Relaxed crystal structures

MgTa2Mn (P4/mmm), relaxed in r2SCAN:
{"group": "P4/mmm", "cell": {"a": 2.832, "c": 8.78}, "sites": [["Mg", "1a", 0, 0, 0], ["Ta", "2h", 0.5, 0.5, 0.2755], ["Mn", "1b", 0, 0, 0.5]]}

MgTa2Mn (I4/mmm), relaxed in r2SCAN:
{"group": "I4/mmm", "cell": {"a": 4.029, "c": 8.517}, "sites": [["Mg", "2a", 0, 0, 0], ["Ta", "4d", 0, 0.5, 0.25], ["Mn", "2b", 0, 0, 0.5]]}

MgTa2Mn (Fm-3m), no spin, relaxed in r2SCAN:
{"group": "Fm-3m", "cell": {"a": 6.328}, "sites": [["Mg", "4a", 0, 0, 0], ["Ta", "8c", 0.25, 0.25, 0.25], ["Mn", "4b", 0.5, 0.5, 0.5]]}

MgTa2Mn (P4/mmm), relaxed in r2SCAN:
{"group": "P4/mmm", "cell": {"a": 3.068, "c": 21.45}, "sites": [["Mn", "1a", 0, 0, 0], ["Ta", "2h", 0.5, 0.5, 0.0703], ["Ta", "2g", 0, 0, 0.1584], ["Mn", "2h", 0.5, 0.5, 0.2278], ["Ta", "2g", 0, 0, 0.299], ["Mg", "2h", 0.5, 0.5, 0.3961], ["Mg", "1b", 0, 0, 0.5]]}

MgTa2Mn (P4/nmm), relaxed in r2SCAN:
{"group": "P4/nmm", "origin": 2, "cell": {"a": 3.089, "c": 143.954}, "sites": [["Ta", "2c", 0.25, 0.25, 0.0064], ["Mn", "2c", 0.75, 0.75, 0.0169], ["Ta", "2c", 0.25, 0.25, 0.0274], ["Ta", "2c", 0.75, 0.75, 0.0403], ["Mn", "2c", 0.25, 0.25, 0.0507], ["Ta", "2c", 0.75, 0.75, 0.0612], ["Ta", "2c", 0.25, 0.25, 0.0741], ["Mn", "2c", 0.75, 0.75, 0.0845], ["Ta", "2c", 0.25, 0.25, 0.095], ["Ta", "2c", 0.75, 0.75, 0.1079], ["Mn", "2c", 0.25, 0.25, 0.1183], ["Ta", "2c", 0.75, 0.75, 0.1288], ["Ta", "2c", 0.25, 0.25, 0.1417], ["Mn", "2c", 0.75, 0.75, 0.1521], ["Ta", "2c", 0.25, 0.25, 0.1626], ["Ta", "2c", 0.75, 0.75, 0.1755], ["Mn", "2c", 0.25, 0.25, 0.186], ["Ta", "2c", 0.75, 0.75, 0.1964], ["Ta", "2c", 0.25, 0.25, 0.2093], ["Mn", "2c", 0.75, 0.75, 0.2198], ["Ta", "2c", 0.25, 0.25, 0.2302], ["Ta", "2c", 0.75, 0.75, 0.2431], ["Mn", "2c", 0.25, 0.25, 0.2536], ["Ta", "2c", 0.75, 0.75, 0.264], ["Ta", "2c", 0.25, 0.25, 0.2769], ["Mn", "2c", 0.75, 0.75, 0.2874], ["Ta", "2c", 0.25, 0.25, 0.2978], ["Ta", "2c", 0.75, 0.75, 0.3109], ["Mn", "2c", 0.25, 0.25, 0.3212], ["Ta", "2c", 0.75, 0.75, 0.3317], ["Mg", "2c", 0.25, 0.25, 0.3465], ["Mg", "2c", 0.75, 0.75, 0.3626], ["Mg", "2c", 0.25, 0.25, 0.3788], ["Mg", "2c", 0.75, 0.75, 0.3949], ["Mg", "2c", 0.25, 0.25, 0.4111], ["Mg", "2c", 0.75, 0.75, 0.4273], ["Mg", "2c", 0.25, 0.25, 0.4434], ["Mg", "2c", 0.75, 0.75, 0.4596], ["Mg", "2c", 0.25, 0.25, 0.4758], ["Mg", "2c", 0.75, 0.75, 0.4919]]}

MgTa2Mn (P4/mmm), relaxed in r2SCAN:
{"group": "P4/mmm", "cell": {"a": 3.192, "c": 20.714}, "sites": [["Mn", "1a", 0, 0, 0], ["Ta", "2h", 0.5, 0.5, 0.0718], ["Ta", "2g", 0, 0, 0.1563], ["Ta", "2h", 0.5, 0.5, 0.2393], ["Mn", "2g", 0, 0, 0.3095], ["Mg", "2h", 0.5, 0.5, 0.3955], ["Mg", "1b", 0, 0, 0.5]]}

MgTa2Mn (C2/m), relaxed in r2SCAN:
{"group": "C2/m", "cell": {"a": 14.638, "b": 8.135, "c": 8.303, "beta": 123.57}, "sites": [["Mg", "2a", 0, 0, 0], ["Mg", "2c", 0, 0, 0.5], ["Mg", "4e", 0.25, 0.25, 0], ["Mg", "4i", 0.2025, 0, 0.1228], ["Ta", "4i", 0.173, 0, 0.426], ["Ta", "4i", 0.4406, 0, 0.2242], ["Ta", "8j", 0.1164, 0.3278, 0.1787], ["Ta", "8j", 0.141, 0.3215, 0.5464], ["Mn", "4i", 0.2094, 0, 0.7754], ["Mn", "8j", 0.0392, 0.1866, 0.7818]]}

MgTa2Mn (P4/nmm), relaxed in r2SCAN:
{"group": "P4/nmm", "origin": 2, "cell": {"a": 3.113, "c": 142.27}, "sites": [["Ta", "2c", 0.25, 0.25, 0.0063], ["Ta", "2c", 0.75, 0.75, 0.0189], ["Ta", "2c", 0.25, 0.25, 0.0315], ["Ta", "2c", 0.75, 0.75, 0.0441], ["Ta", "2c", 0.25, 0.25, 0.0568], ["Ta", "2c", 0.75, 0.75, 0.0694], ["Ta", "2c", 0.25, 0.25, 0.0819], ["Ta", "2c", 0.75, 0.75, 0.0944], ["Ta", "2c", 0.25, 0.25, 0.1073], ["Mn", "2c", 0.75, 0.75, 0.1178], ["Ta", "2c", 0.25, 0.25, 0.1285], ["Mn", "2c", 0.75, 0.75, 0.139], ["Ta", "2c", 0.25, 0.25, 0.1496], ["Mn", "2c", 0.75, 0.75, 0.1602], ["Ta", "2c", 0.25, 0.25, 0.1708], ["Mn", "2c", 0.75, 0.75, 0.1814], ["Ta", "2c", 0.25, 0.25, 0.192], ["Mn", "2c", 0.75, 0.75, 0.2026], ["Ta", "2c", 0.25, 0.25, 0.2132], ["Mn", "2c", 0.75, 0.75, 0.2238], ["Ta", "2c", 0.25, 0.25, 0.2343], ["Mn", "2c", 0.75, 0.75, 0.2449], ["Ta", "2c", 0.25, 0.25, 0.2555], ["Mn", "2c", 0.75, 0.75, 0.2661], ["Ta", "2c", 0.25, 0.25, 0.2767], ["Mn", "2c", 0.75, 0.75, 0.2873], ["Ta", "2c", 0.25, 0.25, 0.2978], ["Ta", "2c", 0.75, 0.75, 0.3107], ["Ta", "2c", 0.25, 0.25, 0.3233], ["Mn", "2c", 0.75, 0.75, 0.3338], ["Mg", "2c", 0.25, 0.25, 0.3468], ["Mg", "2c", 0.75, 0.75, 0.3627], ["Mg", "2c", 0.25, 0.25, 0.3788], ["Mg", "2c", 0.75, 0.75, 0.3948], ["Mg", "2c", 0.25, 0.25, 0.411], ["Mg", "2c", 0.75, 0.75, 0.4272], ["Mg", "2c", 0.25, 0.25, 0.4434], ["Mg", "2c", 0.75, 0.75, 0.4595], ["Mg", "2c", 0.25, 0.25, 0.4757], ["Mg", "2c", 0.75, 0.75, 0.4919]]}

MgTa2Mn (P4/mmm), no spin, relaxed in r2SCAN:
{"group": "P4/mmm", "cell": {"a": 3.121, "c": 20.834}, "sites": [["Mn", "1a", 0, 0, 0], ["Ta", "2h", 0.5, 0.5, 0.072], ["Ta", "2g", 0, 0, 0.1605], ["Ta", "2h", 0.5, 0.5, 0.2492], ["Mn", "2g", 0, 0, 0.3106], ["Mg", "2h", 0.5, 0.5, 0.3924], ["Mg", "1b", 0, 0, 0.5]]}

MgTa2Mn (P4/nmm), relaxed in r2SCAN:
{"group": "P4/nmm", "origin": 2, "cell": {"a": 3.122, "c": 57.036}, "sites": [["Mg", "2c", 0.25, 0.25, 0.0202], ["Mg", "2c", 0.25, 0.25, 0.1006], ["Mg", "2c", 0.25, 0.25, 0.8596], ["Mg", "2c", 0.25, 0.25, 0.9396], ["Ta", "2c", 0.25, 0.25, 0.2303], ["Ta", "2c", 0.25, 0.25, 0.3469], ["Ta", "2c", 0.25, 0.25, 0.3994], ["Ta", "2c", 0.25, 0.25, 0.5161], ["Ta", "2c", 0.25, 0.25, 0.5685], ["Ta", "2c", 0.25, 0.25, 0.6852], ["Ta", "2c", 0.25, 0.25, 0.7378], ["Ta", "2c", 0.25, 0.25, 0.8009], ["Mn", "2c", 0.25, 0.25, 0.1729], ["Mn", "2c", 0.25, 0.25, 0.2887], ["Mn", "2c", 0.25, 0.25, 0.4577], ["Mn", "2c", 0.25, 0.25, 0.6269]]}
